Relaxed surfaces of Mg2Pd5Sb (Pbam)

Miller indices refer to the conventional cell with roughly a = 5.6 Å, b = 11.0 Å, c = 4.1 Å. A slab's termination, or an adsorbate's site, needn't be the most stable one. Unless it was free, the lattice is the bulk crystal's, which may come from another functional.

A (201) slab (16 Mg, 40 Pd and 8 Sb atoms), relaxed in RPBE:
64
Lattice="10.2984 0 0 0 11.0898 0 0 0 22.1486" pbc="T T F"
Mg 0.536 1.626 7.177
Pd 3.119 2.677 7.25
Pd 8.268 2.867 7.25
Mg 5.685 3.919 7.177
Sb 8.62 5.577 7.333
Sb 3.471 11.057 7.333
Pd 5.884 1.206 7.358
Pd 0.735 4.339 7.358
Pd 8.572 0.072 7.742
Pd 3.423 5.473 7.742
Mg 1.088 7.111 7.84
Mg 6.237 9.524 7.84
Pd 6.185 6.736 7.888
Pd 8.728 8.239 7.923
Pd 3.579 8.395 7.923
Pd 1.036 9.898 7.888
Pd 2.221 1.156 9.556
Mg 7.256 1.643 9.565
Pd 9.844 2.699 9.564
Pd 4.695 2.846 9.564
Mg 2.107 3.901 9.565
Pd 7.371 4.389 9.556
Sb 10.12 -0.001 9.949
Sb 4.971 5.546 9.949
Pd 10.055 5.561 9.856
Pd 4.906 11.074 9.856
Pd 2.524 6.775 10.189
Pd 5.16 8.263 10.22
Pd 0.011 8.371 10.22
Pd 7.673 9.86 10.189
Mg 7.761 7.114 10.256
Mg 2.611 9.521 10.256
Mg 3.613 1.569 11.893
Pd 6.213 2.718 11.929
Pd 1.064 2.826 11.929
Mg 8.762 3.976 11.893
Pd 8.849 1.23 11.96
Pd 3.7 4.315 11.96
Sb 6.403 0.001 12.2
Sb 1.254 5.544 12.2
Pd 1.318 0.016 12.292
Pd 6.467 5.529 12.292
Pd 9.152 6.701 12.593
Mg 4.117 7.188 12.584
Pd 1.529 8.244 12.585
Pd 6.678 8.391 12.585
Mg 9.267 9.446 12.584
Pd 4.003 9.934 12.593
Pd 2.645 2.694 14.226
Pd 7.795 2.851 14.226
Pd 5.188 1.191 14.26
Mg 10.286 1.566 14.308
Mg 5.136 3.979 14.308
Pd 0.039 4.354 14.26
Pd 2.801 5.617 14.407
Pd 7.95 11.018 14.407
Sb 2.753 0.032 14.815
Sb 7.902 5.513 14.815
Pd 5.49 6.75 14.791
Pd 0.34 9.884 14.791
Pd 8.254 8.222 14.899
Pd 3.105 8.412 14.899
Mg 0.539 7.171 14.972
Mg 5.688 9.464 14.972

A (201) slab with H added as an adsorbate (1 H, 16 Mg, 40 Pd and 8 Sb atoms), relaxed in RPBE with the first 32 atoms held:
65
Lattice="10.2984 0 0 0 11.0898 0 0 0 22.1486" pbc="T T F"
Mg 0.536 1.626 5.927
Mg 5.685 3.919 5.927
Pd 3.119 2.677 6
Pd 8.268 2.867 6
Pd 5.884 1.206 6.108
Pd 0.735 4.339 6.108
Sb 8.62 5.577 6.083
Sb 3.471 11.057 6.083
Pd 8.572 0.072 6.492
Pd 3.423 5.473 6.492
Pd 6.185 6.736 6.638
Mg 1.088 7.111 6.59
Mg 6.237 9.524 6.59
Pd 1.036 9.898 6.638
Pd 8.728 8.239 6.673
Pd 3.579 8.395 6.673
Pd 2.221 1.156 8.306
Mg 7.256 1.643 8.315
Pd 9.844 2.699 8.314
Pd 4.695 2.846 8.314
Mg 2.107 3.901 8.315
Pd 7.371 4.389 8.306
Pd 10.055 5.561 8.606
Pd 4.906 11.074 8.606
Sb 10.12 -0.001 8.699
Sb 4.971 5.546 8.699
Pd 2.524 6.775 8.939
Pd 7.673 9.86 8.939
Mg 7.761 7.114 9.006
Pd 5.16 8.263 8.97
Pd 0.011 8.371 8.97
Mg 2.611 9.521 9.006
Mg 3.617 1.568 10.635
Mg 8.765 3.976 10.638
Pd 8.849 1.228 10.711
Pd 6.215 2.721 10.675
Pd 1.063 2.824 10.674
Pd 3.698 4.321 10.715
Sb 6.403 0 10.947
Pd 1.321 0.014 11.042
Sb 1.264 5.548 10.955
Pd 6.467 5.533 11.049
Pd 9.154 6.7 11.344
Mg 4.12 7.184 11.339
Pd 1.529 8.253 11.327
Pd 6.673 8.388 11.336
Mg 9.265 9.446 11.334
Pd 3.999 9.929 11.349
Pd 5.19 1.183 13.009
Pd 2.645 2.67 12.961
Pd 7.799 2.849 12.971
Mg 5.143 3.961 13.049
Pd 0.037 4.35 13.001
Mg 10.289 1.557 13.059
Pd 2.82 5.592 13.198
Pd 7.952 11.015 13.159
Pd 0.336 9.869 13.545
Sb 2.751 0.008 13.58
Sb 7.904 5.511 13.574
Pd 5.478 6.729 13.581
Mg 0.532 7.162 13.712
Pd 8.251 8.219 13.651
Pd 3.107 8.393 13.691
Mg 5.696 9.461 13.725
H 3.752 6.773 14.327

A (041) slab (16 Mg, 40 Pd and 8 Sb atoms), relaxed in RPBE:
64
Lattice="5.6612 0 0 0 20.4699 0 0 0 21.6597" pbc="T T F"
Sb 0.009 4.882 7.111
Sb 2.822 15.117 7.111
Mg 3.785 2.144 7.206
Mg 4.707 12.379 7.206
Pd 4.606 7.378 7.264
Pd 3.886 17.613 7.264
Pd 2.802 4.831 7.405
Mg 1.854 7.523 7.421
Pd 0.413 9.909 7.413
Pd 0.028 15.066 7.405
Mg 0.977 17.758 7.421
Pd 2.417 20.144 7.413
Pd 3.255 9.965 7.508
Pd 5.237 20.2 7.508
Pd 1.085 2.397 7.565
Pd 1.746 12.632 7.565
Pd 4.624 3.727 9.446
Pd 3.868 13.962 9.446
Pd 0.471 6.244 9.522
Mg 4.712 8.776 9.505
Pd 2.359 16.479 9.522
Mg 3.78 19.011 9.505
Pd 2.833 1.24 9.736
Sb 5.644 1.245 9.696
Pd 3.297 6.363 9.726
Sb 2.847 11.48 9.696
Pd 5.659 11.475 9.736
Pd 5.195 16.598 9.726
Mg 1.893 3.891 9.843
Pd 1.751 8.963 9.816
Mg 0.938 14.126 9.843
Pd 1.08 19.198 9.816
Pd 4.582 0.049 11.844
Mg 4.724 5.121 11.816
Pd 3.91 10.284 11.844
Mg 3.768 15.356 11.816
Pd 0.467 2.649 11.934
Pd 0.002 7.772 11.924
Pd 2.364 12.883 11.934
Pd 2.829 18.007 11.924
Sb 2.814 7.767 11.964
Sb 0.017 18.002 11.964
Pd 3.302 2.768 12.138
Pd 5.19 13.003 12.138
Mg 1.881 0.236 12.155
Pd 1.794 5.285 12.214
Mg 0.949 10.471 12.155
Pd 1.037 15.52 12.214
Pd 3.915 6.615 14.095
Pd 4.577 16.85 14.095
Mg 4.684 1.489 14.239
Pd 2.406 9.282 14.152
Pd 5.248 9.338 14.247
Mg 3.808 11.724 14.239
Pd 0.424 19.517 14.152
Pd 3.244 19.573 14.247
Pd 5.633 4.181 14.254
Pd 2.859 14.416 14.254
Pd 1.776 1.634 14.395
Pd 1.055 11.868 14.395
Sb 2.839 4.13 14.549
Mg 0.954 6.868 14.454
Sb 5.653 14.365 14.549
Mg 1.876 17.103 14.454

A (041) slab with H added as an adsorbate (1 H, 16 Mg, 40 Pd and 8 Sb atoms), relaxed in RPBE with the first 32 atoms held:
65
Lattice="5.6612 0 0 0 20.4699 0 0 0 21.6597" pbc="T T F"
Sb 0.009 4.882 5.861
Sb 2.822 15.117 5.861
Mg 3.785 2.144 5.956
Pd 4.606 7.378 6.014
Mg 4.707 12.379 5.956
Pd 3.886 17.613 6.014
Pd 2.802 4.831 6.155
Mg 1.854 7.523 6.171
Pd 0.413 9.909 6.163
Pd 0.028 15.066 6.155
Mg 0.977 17.758 6.171
Pd 2.417 20.144 6.163
Pd 1.085 2.397 6.315
Pd 3.255 9.965 6.258
Pd 1.746 12.632 6.315
Pd 5.237 20.2 6.258
Pd 4.624 3.727 8.196
Pd 3.868 13.962 8.196
Pd 0.471 6.244 8.272
Mg 4.712 8.776 8.255
Pd 2.359 16.479 8.272
Mg 3.78 19.011 8.255
Sb 5.644 1.245 8.446
Sb 2.847 11.48 8.446
Pd 2.833 1.24 8.486
Pd 3.297 6.363 8.476
Pd 5.659 11.475 8.486
Pd 5.195 16.598 8.476
Mg 1.893 3.891 8.593
Pd 1.751 8.963 8.566
Mg 0.938 14.126 8.593
Pd 1.08 19.198 8.566
Pd 4.577 0.044 10.59
Mg 4.716 5.127 10.561
Pd 3.914 10.289 10.591
Mg 3.775 15.357 10.562
Pd 0.449 2.656 10.681
Pd 0.004 7.775 10.674
Sb 2.819 7.772 10.709
Pd 2.37 12.889 10.687
Sb 0.009 18.011 10.711
Pd 2.834 18.005 10.668
Mg 1.878 0.243 10.903
Pd 3.287 2.773 10.883
Mg 0.952 10.475 10.899
Pd 5.196 13.006 10.88
Pd 1.788 5.292 10.959
Pd 1.046 15.532 10.958
Pd 3.91 6.614 12.84
Pd 4.583 16.865 12.838
Pd 2.401 9.285 12.892
Pd 0.397 19.536 12.928
Mg 4.655 1.503 12.965
Pd 5.619 4.186 12.999
Pd 5.241 9.342 12.992
Mg 3.805 11.736 12.977
Pd 2.869 14.433 13.005
Pd 3.212 19.572 13.032
Pd 1.051 11.872 13.139
Pd 1.754 1.63 13.17
Mg 0.95 6.875 13.197
Mg 1.877 17.101 13.196
Sb 2.815 4.137 13.299
Sb 0.004 14.374 13.283
H 1.773 20.375 13.876
